Relaxed point defects in InPO4 (Imma)

Each is one defect in a periodic cell, named by the atoms that it adds and removes. Nearby atoms may have rearranged, and its site needn't be the most stable one. Unless it was free, the lattice is the bulk crystal's, which may come from another functional.

In in place of one O atom (In19O71P18, charge +2, atomic moments summing to 0.7 μB), relaxed in r2SCAN+rVV10:
108
Lattice="10.9632 0 0 5.4816 -6.8941 9.9123 5.4816 -6.8941 -9.9123" pbc="T T T"
O 9.394 -6.95 -8.467
O 12.556 -6.958 -8.478
P 8.198 -7.957 -8.256
P 13.745 -7.914 -8.21
O 7.018 -6.917 -8.066
O 14.91 -6.887 -8.018
O 8.408 -8.787 -7.022
O 13.548 -8.827 -7.038
In 5.512 -6.822 -6.533
O 5.521 -4.711 -6.489
O 8.466 -5.033 -6.213
O 13.574 -4.982 -6.102
O 7.075 -6.887 -5.112
O 14.919 -6.875 -5.067
P 8.261 -5.838 -4.968
O 12.282 -10.344 -4.93
In 8.299 -8.721 -4.941
In 13.705 -8.711 -4.94
P 13.729 -5.822 -4.862
O 12.529 -6.874 -4.779
O 9.446 -6.859 -4.75
P 10.99 -10.35 -4.029
O 8.029 -4.958 -3.768
O 13.858 -5.073 -3.567
O 10.948 -9.046 -3.276
In 11.014 -6.899 -3.28
O 10.904 -4.747 -3.296
O 8.028 -8.797 -2.877
O 13.891 -8.817 -2.892
P 10.984 -3.467 -2.527
O 12.515 -6.967 -1.757
O 9.423 -6.907 -1.832
In 8.186 -5.095 -1.722
In 2.75 -1.852 -1.677
In 8.164 -1.807 -1.728
P 8.255 -7.964 -1.648
P 13.713 -8.002 -1.648
O 6.787 -3.457 -1.6
O 12.236 -3.502 -1.564
O 9.694 -3.437 -1.552
O 14.907 -6.967 -1.482
O 7.063 -6.921 -1.458
O 4.188 -3.471 -1.52
In 13.713 -5.126 -1.365
P 5.506 -3.462 -0.661
O 13.509 -11.926 -0.422
O 19.384 -11.913 -0.431
O 13.554 -8.869 -0.437
O 8.473 -8.786 -0.414
O 16.515 -9.076 -0.07
O 16.472 -11.667 -0.04
In 16.449 -6.956 -0.02
O 5.536 -4.775 0.089
O 5.566 -2.164 0.108
O 2.467 -1.923 0.433
O 8.585 -4.94 0.47
O 8.617 -1.908 0.473
P 16.463 -10.363 0.719
In 10.218 -3.418 0.917
O 14.883 -6.872 1.418
O 7.077 -6.829 1.418
P 13.689 -5.797 1.431
In 13.718 -11.96 1.637
O 17.742 -10.359 1.649
O 15.173 -10.341 1.605
In 8.243 -8.75 1.648
In 13.699 -8.722 1.622
In 19.19 -11.939 1.688
O 9.696 -10.361 1.707
O 12.257 -10.351 1.682
O 12.482 -6.841 1.664
P 8.255 -5.858 1.688
O 9.434 -6.878 1.827
P 10.99 -10.338 2.607
O 13.824 -4.925 2.671
O 8.056 -4.982 2.885
O 10.899 -4.675 3.039
O 10.91 -2.174 3.078
In 11.014 -6.914 3.261
O 10.989 -9.029 3.357
O 8.029 -8.762 3.71
O 13.936 -8.784 3.681
P 10.967 -3.437 3.951
O 9.445 -6.897 4.738
O 12.575 -6.875 4.691
In 13.781 -5.059 4.83
O 12.265 -3.457 4.796
P 8.264 -7.942 4.946
P 13.746 -7.936 4.898
O 4.234 -3.467 4.941
O 9.721 -3.441 4.881
In 8.238 -5.068 4.993
O 14.944 -6.917 5.082
O 7.07 -6.918 5.152
O 13.511 -8.762 6.13
O 8.494 -8.785 6.169
In 5.492 -6.886 6.61
O 16.483 -9.054 6.65
O 5.509 -4.748 6.657
O 13.525 -5.05 6.966
O 8.481 -5.016 7.044
O 7.051 -6.89 8.067
O 14.892 -6.9 8.079
P 13.713 -5.833 8.234
P 8.24 -5.861 8.262
O 9.416 -6.912 8.44
O 12.521 -6.885 8.435
In 10.951 -6.896 9.901

In in place of one O atom (In19O71P18, charge +4, atomic moments summing to 0.7 μB), loosely relaxed in r2SCAN+rVV10:
108
Lattice="10.9632 0 0 5.4816 -6.8941 9.9123 5.4816 -6.8941 -9.9123" pbc="T T T"
O 12.584 -6.936 -8.474
O 9.39 -7.02 -8.45
P 8.232 -8.001 -8.168
O 14.977 -6.985 -8.173
O 7.031 -6.997 -8.026
O 13.592 -8.837 -7.098
O 8.418 -8.859 -6.961
In 16.42 -6.906 -6.609
O 5.482 -4.788 -6.607
O 13.436 -5.083 -6.356
O 8.329 -4.974 -6.106
O 14.849 -6.914 -5.24
O 6.967 -6.88 -5.088
P 13.665 -5.862 -5.107
O 15.263 -10.334 -4.961
O 9.789 -10.177 -5.03
In 13.687 -8.723 -5.005
In 8.181 -8.678 -4.886
P 8.142 -5.819 -4.885
O 12.337 -10.374 -4.834
O 12.49 -6.857 -4.786
O 9.349 -6.841 -4.734
P 11.017 -10.285 -4.014
O 13.996 -4.921 -3.976
O 7.958 -4.993 -3.646
In 10.906 -6.883 -3.297
O 11.08 -4.736 -3.318
O 11.027 -9.027 -3.196
O 14.025 -8.563 -2.935
O 7.991 -8.834 -2.841
P 10.945 -3.45 -2.55
In 13.69 -5.026 -2.005
O 9.349 -6.938 -1.798
O 12.491 -6.81 -1.849
In 8.138 -1.854 -1.816
P 13.676 -7.862 -1.661
O 9.6 -3.458 -1.743
P 8.167 -7.978 -1.61
In 8.134 -5.105 -1.57
O 6.696 -3.439 -1.625
In 2.816 -1.795 -1.579
P 13.706 -12.706 -1.544
O 4.107 -3.514 -1.523
O 12.2 -3.464 -1.515
O 6.96 -6.952 -1.434
O 14.783 -6.772 -1.265
P 5.444 -3.444 -0.661
O 19.484 -11.94 -0.493
O 13.39 -8.788 -0.52
O 8.324 -8.809 -0.375
O 13.526 -11.88 -0.31
O 16.51 -11.589 -0.174
In 16.479 -13.737 0.049
O 5.356 -2.116 0.04
In 5.454 -6.844 0.091
O 5.494 -4.713 0.149
O 16.166 -8.991 0.234
O 8.452 -1.91 0.316
O 8.412 -4.981 0.498
O 2.384 -2.03 0.546
P 16.45 -10.41 0.768
In 11.666 -3.48 1.119
In 13.911 -8.927 1.453
In 19.332 -11.968 1.554
O 17.782 -10.382 1.571
O 6.972 -6.844 1.553
P 8.27 -1.097 1.573
O 15.23 -10.611 1.734
O 9.731 -10.251 1.715
O 12.302 -10.33 1.722
In 8.166 -8.739 1.699
O 12.322 -7.105 1.664
O 14.779 -6.837 1.704
P 8.179 -5.835 1.719
In 13.643 -12.03 1.76
O 9.349 -6.899 1.831
O 13.361 -4.728 1.842
P 13.463 -6.191 2.121
P 11.013 -10.338 2.619
O 8.05 -5.032 2.98
O 11.091 -2.374 3.073
In 10.841 -7.067 3.277
O 10.957 -4.877 3.254
O 11.079 -9.116 3.522
O 14.276 -8.796 3.567
O 8.121 -8.773 3.794
O 13.226 -6.454 3.813
P 11.037 -3.578 4.056
P 14.078 -7.822 4.661
O 9.531 -6.957 4.916
O 12.368 -3.562 4.861
O 15.231 -6.841 5.012
In 8.329 -5.09 5.045
P 8.305 -7.985 5.052
O 7.15 -6.926 5.248
In 14.073 -4.945 5.224
O 13.304 -8.225 5.867
O 8.464 -8.843 6.279
O 16.476 -9.038 6.614
O 5.27 -4.736 6.571
In 5.612 -6.892 6.708
O 13.271 -5.082 7.043
O 8.334 -4.977 7.124
O 14.838 -6.924 7.934
O 7.042 -6.88 8.245
P 13.669 -5.905 8.245
O 12.51 -6.941 8.48
O 9.419 -6.847 8.505

In in place of one O atom (In19O71P18, charge -2, atomic moments summing to 0.8 μB), loosely relaxed in r2SCAN+rVV10:
108
Lattice="10.9632 0 0 5.4816 -6.8941 9.9123 5.4816 -6.8941 -9.9123" pbc="T T T"
O 9.459 -6.825 -8.507
O 12.538 -7.001 -8.44
P 8.207 -7.755 -8.309
P 13.731 -8.004 -8.229
O 7.079 -6.705 -8.084
O 14.901 -6.952 -8.049
O 8.432 -8.631 -7.094
O 13.506 -8.834 -6.999
O 16.46 -9.011 -6.668
In 5.533 -6.804 -6.646
O 5.412 -4.679 -6.427
O 8.487 -4.979 -6.159
O 13.415 -4.981 -6.161
O 14.868 -6.851 -5.179
O 7.019 -6.842 -5.131
O 15.113 -10.267 -4.977
In 8.183 -8.725 -5.044
P 8.215 -5.824 -4.954
O 9.657 -10.343 -4.94
O 17.651 -10.313 -4.936
In 13.658 -8.697 -4.93
P 13.692 -5.831 -4.938
O 9.389 -6.879 -4.777
O 12.487 -6.848 -4.767
P 10.946 -10.335 -4.038
O 7.992 -5.003 -3.71
O 13.928 -5.027 -3.69
O 10.968 -4.709 -3.506
O 10.949 -9.032 -3.277
In 10.893 -6.878 -3.293
O 7.983 -8.807 -2.966
O 13.814 -8.73 -2.879
P 10.936 -3.487 -2.609
O 9.29 -6.91 -1.881
O 12.422 -6.824 -1.863
P 8.155 -8.01 -1.701
O 9.672 -3.583 -1.705
O 12.231 -3.475 -1.732
O 4.172 -3.41 -1.657
O 6.749 -3.368 -1.69
In 2.701 -1.842 -1.698
P 13.515 -7.963 -1.615
In 7.945 -5.161 -1.631
In 13.745 -5.086 -1.573
In 8.344 -1.91 -1.591
O 6.922 -7.07 -1.423
O 14.742 -6.987 -1.327
P 5.475 -3.499 -0.771
O 13.595 -11.933 -0.546
O 8.496 -8.881 -0.523
O 13.129 -8.801 -0.459
O 19.57 -12.013 -0.408
O 16.803 -11.885 -0.414
O 16.492 -9.375 -0.421
O 5.536 -4.903 -0.242
In 5.5 -0.145 -0.047
O 5.471 -2.288 0.144
In 16.242 -7.234 0.226
P 16.491 -10.64 0.432
O 8.412 -5.029 0.38
O 2.465 -1.704 0.376
O 13.41 -4.81 0.464
O 8.517 -1.97 0.481
O 7.081 -6.97 1.407
In 14.063 -11.57 1.533
O 17.771 -10.437 1.458
In 8.291 -8.797 1.544
In 19.206 -12.012 1.644
In 14.068 -8.655 1.627
P 8.214 -5.896 1.593
O 9.67 -10.412 1.683
O 12.201 -10.354 1.692
O 9.441 -6.879 1.77
O 15.137 -6.137 1.777
P 13.734 -5.555 1.753
O 12.716 -6.778 1.875
P 10.974 -10.341 2.592
O 7.946 -5.052 2.81
O 13.541 -4.663 2.968
In 11.047 -6.9 3.191
O 10.844 -9.013 3.326
O 10.81 -4.731 3.297
O 7.899 -8.798 3.646
In 16.307 -10.155 3.846
O 13.729 -8.817 3.842
P 10.918 -3.409 4.027
O 9.378 -6.953 4.645
O 12.428 -6.871 4.837
In 8.262 -5.055 4.85
P 8.19 -7.952 4.869
P 13.601 -7.92 5.023
O 7.002 -6.911 5.05
In 13.636 -5.037 5.003
O 6.746 -3.459 4.966
O 14.831 -6.904 5.117
O 8.367 -8.793 6.102
O 13.434 -8.695 6.291
O 16.378 -9.059 6.547
In 5.482 -6.862 6.543
O 5.463 -4.727 6.668
O 8.527 -5.075 6.901
O 13.509 -5.085 7.076
O 7.073 -6.872 7.964
O 14.983 -6.939 8.059
P 8.302 -5.878 8.154
O 9.458 -6.956 8.325
P 13.777 -5.93 8.289
O 12.639 -7.005 8.492

In in place of one P atom (In19O72P17, charge -2), loosely relaxed in r2SCAN+rVV10:
108
Lattice="10.9632 0 0 5.4816 -6.8941 9.9123 5.4816 -6.8941 -9.9123" pbc="T T T"
O 12.519 -6.934 -8.469
O 9.407 -6.777 -8.499
P 13.706 -7.956 -8.263
P 8.219 -7.785 -8.258
O 14.888 -6.93 -8.054
O 7.036 -6.77 -8.018
O 13.457 -8.794 -7.042
O 8.54 -8.586 -7.042
O 16.494 -9.064 -6.622
In 16.452 -6.91 -6.58
O 5.463 -4.774 -6.518
O 8.484 -5.102 -6.166
O 13.386 -5.064 -6.24
O 14.836 -6.906 -5.184
O 7.036 -6.95 -5.124
In 8.177 -8.871 -5.031
In 13.628 -8.759 -4.961
P 13.647 -5.886 -5.017
P 8.239 -5.934 -4.941
O 12.22 -10.381 -4.848
O 12.469 -6.911 -4.786
O 17.541 -10.287 -4.724
O 9.401 -6.981 -4.734
O 9.698 -10.303 -4.65
P 11.002 -10.362 -3.835
O 13.894 -4.999 -3.838
O 7.994 -5.096 -3.715
O 10.889 -4.794 -3.512
In 10.937 -6.954 -3.265
O 11.119 -9.09 -3.024
O 8.06 -8.762 -2.893
O 13.954 -8.807 -2.918
P 10.924 -3.472 -2.775
O 12.229 -3.418 -1.962
O 12.551 -6.934 -1.876
O 4.393 -3.393 -1.899
O 9.432 -6.927 -1.771
In 13.786 -5.085 -1.804
O 9.707 -3.491 -1.76
P 13.729 -7.98 -1.682
In 8.304 -1.863 -1.655
P 8.237 -7.974 -1.639
In 8.233 -5.096 -1.639
O 6.877 -3.43 -1.592
In 2.785 -1.987 -1.567
O 14.922 -6.951 -1.544
O 7.054 -6.944 -1.44
P 5.512 -3.452 -0.814
O 13.528 -8.821 -0.461
O 13.444 -12 -0.44
O 19.496 -11.954 -0.378
O 8.459 -8.828 -0.42
O 16.527 -9.112 -0.211
O 16.465 -11.673 -0.083
O 5.501 -4.763 -0.069
In 16.419 -6.948 0.005
O 13.636 -4.297 -0.016
O 5.423 -2.18 0.015
In 5.474 -0.024 -0.027
O 8.451 -4.997 0.434
O 8.474 -1.898 0.428
O 2.407 -1.691 0.439
P 16.456 -10.346 0.643
O 15.17 -10.278 1.542
O 15.071 -6.966 1.51
O 7.048 -6.877 1.455
In 19.184 -11.95 1.647
O 17.728 -10.343 1.583
In 13.7 -8.519 1.65
In 13.697 -5.358 1.645
In 13.706 -11.819 1.653
O 9.68 -10.345 1.723
In 8.224 -8.721 1.655
P 8.219 -5.845 1.654
O 12.239 -10.28 1.763
O 12.327 -6.966 1.782
O 9.39 -6.874 1.855
P 10.952 -10.344 2.663
O 7.986 -4.996 2.875
In 10.989 -6.94 3.297
O 13.798 -4.31 3.307
O 10.953 -4.752 3.35
O 10.881 -9.106 3.513
O 7.992 -8.831 3.73
O 13.88 -8.819 3.76
P 10.935 -3.449 4.109
O 9.394 -6.942 4.747
O 12.49 -6.945 4.837
P 8.212 -7.974 4.948
In 8.208 -5.096 4.948
O 9.572 -3.437 4.893
P 13.679 -7.977 4.981
O 7.014 -6.929 5.075
In 13.636 -5.083 5.098
O 14.861 -6.936 5.177
O 8.387 -8.758 6.204
O 13.448 -8.801 6.217
O 16.287 -9.09 6.333
In 16.472 -6.954 6.569
O 5.552 -4.794 6.808
O 8.45 -5.106 7.021
O 13.505 -5.004 7.131
O 7.04 -6.986 8.043
O 14.936 -6.909 8.086
P 8.205 -5.942 8.249
P 13.755 -5.887 8.313
O 9.406 -6.958 8.435
O 12.568 -6.908 8.486

In in place of one P atom (In19O72P17, charge -1, atomic moments summing to 0.8 μB), loosely relaxed in r2SCAN+rVV10:
108
Lattice="10.9632 0 0 5.4816 -6.8941 9.9123 5.4816 -6.8941 -9.9123" pbc="T T T"
O 12.517 -6.942 -8.461
O 9.406 -6.83 -8.484
P 13.704 -7.963 -8.262
P 8.218 -7.845 -8.262
O 14.888 -6.939 -8.063
O 7.035 -6.825 -8.04
O 13.463 -8.804 -7.041
O 8.5 -8.656 -7.036
O 16.499 -9.063 -6.633
In 16.448 -6.914 -6.597
O 5.448 -4.788 -6.514
O 13.37 -5.065 -6.256
O 8.467 -5.059 -6.173
O 14.839 -6.902 -5.196
O 7.029 -6.9 -5.117
In 8.176 -8.785 -4.988
In 13.64 -8.756 -4.971
P 13.652 -5.881 -5.037
O 12.212 -10.371 -4.886
P 8.232 -5.882 -4.942
O 9.671 -10.31 -4.759
O 12.478 -6.899 -4.778
O 17.58 -10.271 -4.749
O 9.4 -6.928 -4.741
P 10.973 -10.351 -3.908
O 13.921 -4.965 -3.881
O 8.011 -5.041 -3.714
O 10.943 -4.773 -3.448
In 10.945 -6.93 -3.274
O 11.058 -9.072 -3.107
O 8.067 -8.772 -2.882
O 13.938 -8.776 -2.925
O 18.961 -11.866 -2.738
P 10.956 -3.463 -2.695
O 12.551 -6.895 -1.871
In 13.813 -5.065 -1.869
O 4.35 -3.377 -1.872
O 9.436 -6.922 -1.78
O 12.259 -3.429 -1.845
P 13.72 -7.957 -1.682
O 9.717 -3.483 -1.717
P 8.245 -7.967 -1.636
In 8.243 -5.09 -1.64
O 6.852 -3.447 -1.576
In 2.787 -1.893 -1.618
In 8.294 -1.861 -1.641
O 7.056 -6.94 -1.451
O 14.917 -6.928 -1.532
P 5.49 -3.446 -0.801
O 13.513 -8.805 -0.47
O 13.462 -11.952 -0.436
O 19.511 -11.955 -0.361
O 8.461 -8.818 -0.417
O 16.51 -9.13 -0.224
O 16.478 -11.687 -0.088
O 5.417 -4.765 -0.059
In 16.434 -6.98 -0.005
O 13.725 -4.402 0.025
O 5.415 -2.177 0.025
In 5.477 -0.026 -0.013
O 8.434 -5 0.43
O 8.463 -1.911 0.431
O 2.448 -1.766 0.428
P 16.458 -10.361 0.638
O 15.169 -10.316 1.538
O 15.095 -7.061 1.518
O 7.045 -6.878 1.457
In 19.184 -11.957 1.648
O 17.728 -10.34 1.576
In 13.705 -11.869 1.652
O 9.68 -10.343 1.729
In 8.224 -8.728 1.653
In 13.702 -8.615 1.651
P 8.219 -5.849 1.653
In 13.701 -5.537 1.652
O 12.238 -10.317 1.768
O 12.307 -7.059 1.778
O 9.395 -6.875 1.849
P 10.95 -10.359 2.668
O 8.002 -4.998 2.874
In 10.973 -6.972 3.307
O 11.031 -4.755 3.341
O 13.711 -4.39 3.27
O 10.897 -9.124 3.524
O 7.987 -8.819 3.722
O 13.894 -8.807 3.772
P 10.955 -3.444 4.096
O 9.389 -6.937 4.756
O 12.495 -6.925 4.827
P 8.201 -7.966 4.94
In 8.199 -5.088 4.944
O 9.596 -3.453 4.878
P 13.688 -7.957 4.984
O 7.009 -6.922 5.082
O 14.86 -6.899 5.173
In 13.606 -5.061 5.162
O 8.376 -8.769 6.188
O 13.467 -8.773 6.227
O 16.355 -9.072 6.424
In 16.464 -6.928 6.579
O 5.501 -4.772 6.751
O 8.434 -5.047 7.017
O 7.043 -6.93 8.047
O 14.929 -6.898 8.081
P 8.212 -5.885 8.247
P 13.75 -5.883 8.335
O 9.415 -6.904 8.423
O 12.567 -6.906 8.499
